Relaxed structures from a DFT study of interstitial H near the interface of HfO2/SiO2 on Si(001)

They can include metastable forms and reference structures, such as a clean host or a free molecule. Learned potentials proposed many of the starting structures, and made any amorphous part.

A periodic cell (H9Hf66O260Si244, net moment 1 μB), relaxed in HSE06:
579
Lattice="10.8885 10.8885 0 -10.8885 10.8885 0 1.0762 -0.3654 37.9438" pbc="T T T"
O -2.59 8.13 0.2
O -8.056 13.63 0.152
O 2.833 13.633 0.151
O -2.592 19.018 0.203
Si -1.444 9.279 0.253
Si -6.876 14.749 0.284
Si 4.014 14.751 0.283
Si -1.444 20.165 0.257
Si 1.576 1.74 0.417
Si 1.987 7.066 0.37
Si -6.813 9.404 0.405
Si 4.081 9.405 0.418
Si 1.578 12.63 0.416
Si 1.983 17.952 0.366
Si -3.705 6.987 0.485
Si -3.705 17.874 0.49
Si -1.733 3.588 0.611
Si -3.401 12.699 0.571
Si 7.487 12.697 0.576
Si -1.734 14.478 0.607
Si 0.221 8.161 1.535
Si 0.221 19.047 1.538
Si -8.082 10.955 1.61
Si 2.806 10.958 1.615
Si 3.007 5.474 1.709
Si -5.282 8.209 1.719
Si 5.611 8.207 1.734
Si -2.426 10.919 1.701
Si 8.463 10.917 1.708
Si -5.237 13.681 1.651
Si 5.65 13.683 1.655
Si 3.006 16.365 1.708
Si 0.079 2.777 1.845
Si -2.601 5.402 1.79
Si 0.078 13.667 1.842
Si -2.601 16.288 1.793
Si -1.129 6.813 2.98
Si -9.387 9.55 2.984
Si -3.889 9.591 3.015
Si 1.499 9.551 2.985
Si 7.007 9.587 3.033
Si -6.643 12.281 2.963
Si 4.244 12.285 2.969
Si 1.532 15.066 3.05
Si -1.128 17.698 2.984
Si -3.991 4.129 3.146
Si 1.534 4.176 3.052
Si -6.572 6.823 3.107
Si 4.316 6.818 3.114
Si -3.991 15.012 3.145
Si -1.129 1.31 3.181
Si -1.132 12.199 3.176
Si -2.524 8.189 4.335
Si -2.567 2.728 4.418
Si 2.901 2.755 4.356
Si 0.184 5.506 4.418
Si -8.003 8.209 4.366
Si 2.881 8.207 4.367
Si -5.286 10.93 4.36
Si 5.601 10.933 4.366
Si -2.569 13.612 4.418
Si 2.895 13.649 4.358
Si 0.186 16.394 4.423
Si -2.512 19.069 4.353
Si -5.275 5.493 4.517
Si 5.615 5.482 4.52
Si -10.657 10.853 4.479
Si 0.224 10.854 4.477
Si -1.186 4.115 5.75
Si -6.632 9.565 5.737
Si 4.25 9.564 5.737
Si 1.579 1.391 5.766
Si 4.219 4.095 5.779
Si -3.866 6.87 5.775
Si 1.532 6.865 5.756
Si 7.026 6.853 5.783
Si -1.204 9.521 5.76
Si 9.707 9.516 5.772
Si -3.941 12.267 5.754
Si 1.568 12.285 5.763
Si 6.949 12.275 5.756
Si -1.188 14.998 5.75
Si 4.215 14.997 5.775
Si 1.539 17.754 5.756
Si 0.185 2.75 7.103
Si -2.531 5.485 7.125
Si 2.873 5.486 7.104
Si -5.26 8.22 7.118
Si 0.144 8.176 7.117
Si 5.624 8.209 7.107
Si -7.962 10.928 7.136
Si -2.564 10.91 7.093
Si 2.909 10.929 7.127
Si 8.331 10.907 7.083
Si -5.285 13.628 7.112
Si 0.177 13.64 7.113
Si 5.599 13.645 7.105
Si -2.528 16.354 7.139
Si 2.877 16.385 7.113
Si 0.177 19.066 7.139
Si -1.205 1.388 8.437
Si -3.932 4.129 8.443
Si 1.491 9.559 8.432
Si 1.527 4.135 8.467
Si -6.63 6.839 8.466
Si -1.185 6.829 8.512
Si 4.251 6.826 8.451
Si -9.345 9.55 8.466
Si -3.898 9.577 8.487
Si 6.988 9.57 8.463
Si -6.606 12.287 8.506
Si -1.218 12.282 8.454
Si 4.27 12.297 8.482
Si -3.925 14.982 8.463
Si 1.524 15.031 8.466
Si -1.176 17.714 8.506
Si 2.92 2.805 9.817
Si -5.278 5.475 9.829
Si 5.607 5.452 9.814
Si -7.969 8.209 9.837
Si 2.851 8.194 9.762
Si 8.329 8.198 9.833
Si 0.119 10.896 9.797
Si 5.645 10.937 9.816
Si 11.029 10.892 9.784
Si -2.578 13.631 9.844
Si 8.309 13.649 9.781
Si 2.914 13.698 9.808
Si 0.169 5.458 9.86
Si -2.56 8.201 9.856
Si -5.224 10.945 9.864
Si 0.178 16.36 9.864
Si 1.528 1.393 11.043
Si 1.508 12.302 11.038
Si 4.229 9.559 11.064
Si -1.243 4.095 11.163
Si 4.282 4.131 11.249
Si -3.935 6.834 11.194
Si 1.538 6.843 11.183
Si 6.947 6.824 11.153
Si -6.56 9.553 11.181
Si -1.226 9.568 11.239
Si 9.678 9.56 11.207
Si 6.981 12.314 11.191
Si -1.239 15.017 11.182
Si 4.276 15.025 11.236
Si 1.548 17.742 11.199
Si -3.899 12.292 11.289
Si 2.906 10.99 12.347
Si 0.125 2.651 12.401
Si 5.506 8.16 12.432
Si -7.946 10.999 12.375
Si 0.138 13.58 12.416
Si -2.587 5.473 12.543
Si 0.172 8.195 12.544
Si 2.915 5.532 12.577
Si -5.232 8.196 12.617
Si 8.293 10.926 12.558
Si 5.639 13.646 12.609
Si -2.581 16.41 12.555
Si 2.931 16.433 12.583
Si 0.186 19.106 12.557
Si -2.59 10.883 12.683
Si -5.243 13.68 12.669
Si 1.486 4.043 13.669
Si -9.237 9.63 13.724
Si 1.61 9.634 13.707
Si 6.703 9.647 13.705
Si 1.493 14.972 13.696
Si -1.195 6.829 13.895
Si -6.643 12.228 13.907
Si -1.137 12.248 13.913
Si 4.213 12.242 13.854
Si 9.743 12.196 13.899
Si -1.196 17.766 13.918
Si -6.656 6.929 14.033
Si 4.201 6.952 14.003
Si 6.982 15.015 13.992
Si -3.89 15.096 14.03
Si -3.907 9.498 14.132
Si 2.576 2.527 15.043
Si 0.008 5.188 15.024
Si 2.59 13.435 15.032
Si 0.012 16.119 15.043
Si 5.032 10.443 15.122
Si 0.527 11.102 15.148
Si 0.532 0.183 15.157
Si -2.192 2.965 15.152
Si -7.621 8.79 15.189
Si 3.234 8.814 15.161
Si -5.815 10.425 15.202
Si -2.186 13.904 15.175
Si -5.054 5.763 15.297
Si 5.889 5.931 15.282
Si -2.673 7.852 15.444
H 8.213 9.351 15.454
O 1.508 1.417 15.598
O -1.085 4.091 15.621
O 6.984 7.095 15.631
Si 8.406 7.887 15.635
O 1.531 12.314 15.57
O -3.857 6.778 15.738
O -1.081 15.029 15.654
H 0.791 5.809 16.114
H 0.797 16.736 16.135
O 3.04 3.356 16.361
O 3.09 14.173 16.39
H 5.492 10.813 16.49
O -2.709 13.115 16.508
O 8.179 13.076 16.491
O 2.485 8.693 16.646
O 0.31 10.282 16.556
H -5.546 10.848 16.606
O 0.307 21.113 16.552
O 5.244 5.529 16.723
O 5.142 16.257 16.717
O 2.5 19.554 16.663
O -2 8.089 16.932
O -1.904 18.693 17.148
Si 1.276 9.374 17.511
Si 1.317 20.274 17.531
Si 2.62 3.443 17.92
Si 2.662 14.184 17.947
O 6.522 14.418 17.92
O -4.357 14.499 17.902
O -0.864 5.917 17.981
Si -2.996 13.627 18.014
Si 7.905 13.586 18
O 1.101 4.038 18.064
Si 5.376 4.719 18.104
O 1.141 14.743 18.114
Si 5.353 15.507 18.122
Si -1.108 7.507 18.169
O 0.33 8.24 18.165
O -0.592 16.738 18.152
O 0.426 19.166 18.3
Si -0.931 18.293 18.353
O -1.617 3.459 18.467
O 2.756 12.698 18.548
O -1.61 14.339 18.506
O 3.87 4.284 18.551
Si -0.368 4.509 18.632
O -8.868 10.335 18.633
O -8.17 12.866 18.568
O 3.882 15.026 18.627
O 1.94 10.227 18.714
Si -0.275 15.269 18.73
O -3.429 12.42 18.973
O 7.527 12.361 18.959
O -4.931 5.559 19.294
O 5.974 5.608 19.319
Si 2.097 11.616 19.534
Si -8.776 11.705 19.493
O -1.86 7.758 19.613
O -1.736 18.542 19.755
O 0.607 1.306 19.875
O 0.613 12.179 19.917
O 6.744 10.047 19.991
O -4.194 10.089 19.974
O -0.165 4.744 20.206
Si -3.329 11.449 20.249
Si 7.596 11.418 20.256
O -0.083 15.454 20.308
O -1.729 11.169 20.419
O 9.192 11.145 20.459
Si -4.494 5.187 20.811
O -7.91 11.509 20.836
Si -4.484 16.083 20.826
O 2.959 11.449 20.881
Si -0.437 1.047 21.054
O -3.055 4.529 21.092
Si -0.468 11.919 21.065
O -3.036 15.441 21.101
Si -1.674 7.989 21.211
Hf -4.872 8.804 21.292
Hf 6.035 8.786 21.313
Si -1.643 18.849 21.334
O -5.589 15.049 21.441
O 5.284 15.062 21.45
O -4.494 6.662 21.502
O 6.392 6.653 21.548
O -0.507 8.94 21.601
O -3.778 12.097 21.65
O 7.118 12.081 21.64
O 3.28 5.771 21.675
O 3.245 16.654 21.685
O -0.544 19.872 21.728
Hf -1.159 4.473 21.823
O -0.82 2.421 21.9
O -6.714 8.229 21.865
O 4.185 8.235 21.905
O -0.854 13.275 21.94
Hf -1.164 15.321 21.881
O -3.016 8.561 22.032
O -1.559 6.576 22.059
O 1.585 7.71 22.149
O 7.87 8.523 22.092
O 2.865 3.163 22.16
Si 3.907 4.377 22.199
O 2.866 14.037 22.188
Si 3.892 15.266 22.208
O -1.512 17.445 22.184
O 1.577 18.625 22.159
O 0.252 0.311 22.325
O 0.177 11.156 22.342
Si 3.043 7.196 22.383
Si 3.034 18.093 22.374
O 5.455 10.249 22.585
O -5.441 10.256 22.581
Hf -7.738 11.948 22.753
Hf 3.15 11.927 22.792
Hf 0.718 9.232 23.127
O 0.404 4.815 23.153
O 0.398 15.685 23.185
Hf 0.745 20.153 23.172
Hf -3.296 6.642 23.323
O -8.241 9.983 23.279
O 2.614 9.957 23.294
Hf -3.305 17.51 23.376
Hf -4.292 11.739 23.533
Hf 6.606 11.738 23.528
O -5.989 12.819 23.573
O 4.915 12.822 23.573
O 1.622 1.842 23.744
O 1.597 12.708 23.734
O -4.402 5.019 23.833
O -4.414 15.882 23.85
Hf -0.422 1.564 23.945
O 3.855 4.6 23.855
O -2.019 4.873 23.943
O 3.852 15.495 23.862
O -4.99 7.615 24.049
Hf -0.437 12.423 23.97
O -2.47 12.866 24.033
O 8.432 12.881 24.006
O -2.027 15.738 23.999
O 3.369 18.115 24.046
O 3.363 7.211 24.056
O 5.892 7.601 24.085
Hf -6.42 9.207 24.14
Hf 4.465 9.194 24.134
Hf 1.859 3.849 24.188
Hf 1.858 14.717 24.2
Hf -0.454 6.039 24.735
O 0.588 7.83 24.661
O -0.236 10.601 24.743
O 10.666 10.633 24.735
Hf -0.451 16.934 24.742
O 0.597 18.729 24.68
O -2.148 7.445 24.784
O -2.15 18.334 24.816
O -4.648 10.158 24.902
O 6.234 10.162 24.904
Hf 5.047 5.911 25.014
Hf -3.384 14.489 25.047
Hf 7.518 14.504 25.019
Hf 5.057 16.815 24.994
O -7.156 11.219 25.098
O 3.724 11.23 25.068
O 0.127 3.074 25.263
O 0.134 13.943 25.279
O 1.384 5.491 25.468
O -4.315 12.566 25.539
O 6.597 12.572 25.53
O 1.388 16.379 25.471
Hf -6.352 13.075 25.715
Hf 4.557 13.083 25.709
O 2.723 3.024 25.908
O 2.733 13.893 25.909
O 5.602 14.902 25.935
Hf 2.166 7.325 26.019
O -7.166 8.779 26.037
O 3.719 8.782 26.031
O -5.302 14.894 25.961
Hf 2.174 18.208 26.025
O -4.182 6.28 26.336
O 6.71 6.264 26.346
O 3.759 6.032 26.524
O -2.273 9.77 26.528
O 8.628 9.776 26.53
O 3.771 16.916 26.516
O -1.095 6.004 26.61
O -1.082 16.891 26.624
Hf -2.578 7.586 26.784
Hf 8.313 7.584 26.807
Hf -0.353 10.426 26.799
Hf 10.545 10.442 26.797
Hf -4.05 10.651 26.766
Hf 6.846 10.651 26.761
O 1.474 0.783 26.869
O -2.89 3.764 26.916
O 1.293 9.124 26.878
Hf -7.855 10.474 26.93
Hf 3.031 10.479 26.912
O 1.463 11.661 26.864
O -2.897 14.643 26.939
O 1.294 20.018 26.885
O -0.945 1.467 27.053
O -0.955 12.341 27.055
Hf 0.948 2.72 27.169
Hf 0.945 13.597 27.176
O 4.705 11.794 27.349
O -6.193 11.806 27.37
O -4.381 8.834 27.571
O 6.52 8.833 27.572
Hf -4.368 4.926 27.901
Hf -4.37 15.812 27.921
O -0.9 7.942 28.019
O -0.906 18.825 28.041
O 1.949 6.906 28.075
O 1.96 17.797 28.078
O -0.493 3.923 28.208
O -3.621 12.03 28.197
O 7.27 12.037 28.189
O -0.494 14.799 28.216
O 2.247 3.792 28.332
O 2.247 14.678 28.33
Hf -2.007 13.384 28.396
Hf 8.882 13.396 28.387
Hf 3.388 5.473 28.508
O -2.853 6.182 28.549
O -5.977 14.588 28.502
O 4.917 14.579 28.471
Hf 3.392 16.358 28.501
O -2.852 17.064 28.564
Hf -0.922 5.866 28.75
Hf -0.92 16.744 28.759
O -5.661 6.404 28.856
O 5.224 6.412 28.858
O -8.107 9.721 28.892
O 2.784 9.724 28.875
O -0.259 10.33 28.878
O 10.632 10.335 28.872
Hf 0.845 8.516 28.981
Hf 0.84 19.402 28.985
Hf -5.29 12.776 29.214
Hf 5.6 12.776 29.206
O 0.924 1.875 29.368
Hf -5.118 8.343 29.398
Hf 5.77 8.35 29.398
O 0.926 12.757 29.364
O -3.585 14.351 29.425
O 7.304 14.362 29.413
O -5.478 10.497 29.663
O 5.407 10.499 29.658
O -7.156 12.406 29.914
O 3.733 12.406 29.901
O 0.181 6.946 30.116
O 0.192 17.822 30.12
Hf 2.356 2.978 30.213
Hf 2.357 13.865 30.212
O -1.613 12.761 30.284
O 9.271 12.766 30.275
O 2.891 5.117 30.387
O -3.506 8.225 30.38
O 7.379 8.229 30.381
O 2.901 15.997 30.383
Hf -7.271 10.379 30.538
Hf 3.609 10.379 30.529
Hf 0.008 11.376 30.592
Hf 10.894 11.378 30.589
O -1.342 4.654 30.761
O -1.344 15.54 30.765
O -6.467 8.493 30.909
O 4.416 8.497 30.904
O 0.918 9.364 30.888
O 0.897 20.25 30.89
O 5.855 13.389 31.247
O -5.031 13.382 31.257
Hf -2.958 14.132 31.412
Hf 7.931 14.136 31.403
O 1.942 0.85 31.611
O 1.948 11.745 31.608
O 1.065 3.691 31.675
O 1.065 14.58 31.671
Si -3.17 8.411 31.945
Si 7.717 8.412 31.947
Si -0.302 4.502 31.976
Si -0.303 15.388 31.979
O 3.511 3.394 32.068
O -3.816 4.927 32.089
Hf 0.277 7.87 32.142
O 3.51 14.279 32.068
O -3.817 15.813 32.095
Hf 0.274 18.754 32.144
O -1.711 7.848 32.197
O -1.715 18.732 32.197
O 2.403 7.221 32.264
O -3.417 9.953 32.333
O 7.472 9.954 32.337
O -1.004 10.983 32.286
O 9.88 10.993 32.283
O 2.403 18.107 32.262
Hf 2.52 5.195 32.467
Si -6.062 13.488 32.519
Si 4.831 13.49 32.516
Hf 2.52 16.082 32.463
O 0.358 5.819 32.619
O -3.066 12.596 32.642
O 7.817 12.601 32.635
O 0.357 16.704 32.624
O -7.678 9.845 32.709
O 3.212 9.848 32.706
O -4.375 7.592 32.76
O 6.51 7.593 32.76
Si -2.471 11.137 32.936
Si 8.414 11.143 32.934
O -6.645 12.011 32.886
O 4.252 12.012 32.884
O 4.732 5.96 32.953
Hf -6.828 7.96 32.966
Hf 4.06 7.963 32.965
Si -8.153 11.365 33.001
Si 2.742 11.369 32.999
O 4.734 16.847 32.952
O -1.114 3.6 33.088
Si -4.506 5.945 33.098
Si 6.379 5.945 33.1
O -1.112 14.486 33.09
O 0.293 8.721 33.931
O -5.465 14.199 33.857
O 5.426 14.201 33.855
O 0.289 19.609 33.933
O 1.911 0.784 34.316
O 1.916 11.678 34.313
O 2.439 5.222 34.427
O 2.44 16.107 34.423
O -3.701 5.843 34.511
O -3.706 16.734 34.515
O -2.626 10.96 34.558
O 8.263 10.968 34.557
Si -0.906 3.443 34.746
Si -0.907 14.33 34.749
O 3.418 7.635 34.821
O 3.417 18.519 34.821
O 0.616 2.886 35.093
O 0.616 13.775 35.095
O -1.632 7.464 35.247
O 3.477 2.526 35.338
O -1.261 4.914 35.299
O -2.099 13.397 35.266
O 3.479 13.418 35.337
O 8.789 13.402 35.267
O -1.268 15.799 35.301
O -1.634 18.35 35.25
Si 2.442 6.476 35.442
Si -0.141 8.145 35.363
Si -5.788 13.678 35.381
Si 5.102 13.682 35.38
Si 2.44 17.359 35.44
Si -0.143 19.031 35.365
Si 1.946 1.951 35.451
Si -2.409 6.064 35.479
O -4.695 12.46 35.519
O 6.195 12.464 35.521
Si 1.949 12.842 35.45
Si -2.413 16.952 35.483
Si -3.084 12.136 35.564
Si 7.806 12.141 35.566
O 0.937 7.002 35.73
O 0.935 17.885 35.727
O -0.101 9.227 36.604
O -5.469 14.682 36.625
O 5.421 14.686 36.625
O -0.099 20.11 36.607
O 1.854 1.257 36.91
O 2.859 5.912 36.908
O 1.858 12.146 36.908
O 2.854 16.794 36.907
O -3.04 6.008 36.972
O -3.043 16.897 36.977
H -5.098 9.613 37.135
O -2.757 11.687 37.069
O 8.134 11.691 37.071
H -0.181 3.643 37.223
H 5.801 9.614 37.151
H -0.179 14.535 37.221
O -6.828 7.913 37.884
O 4.07 7.913 37.893
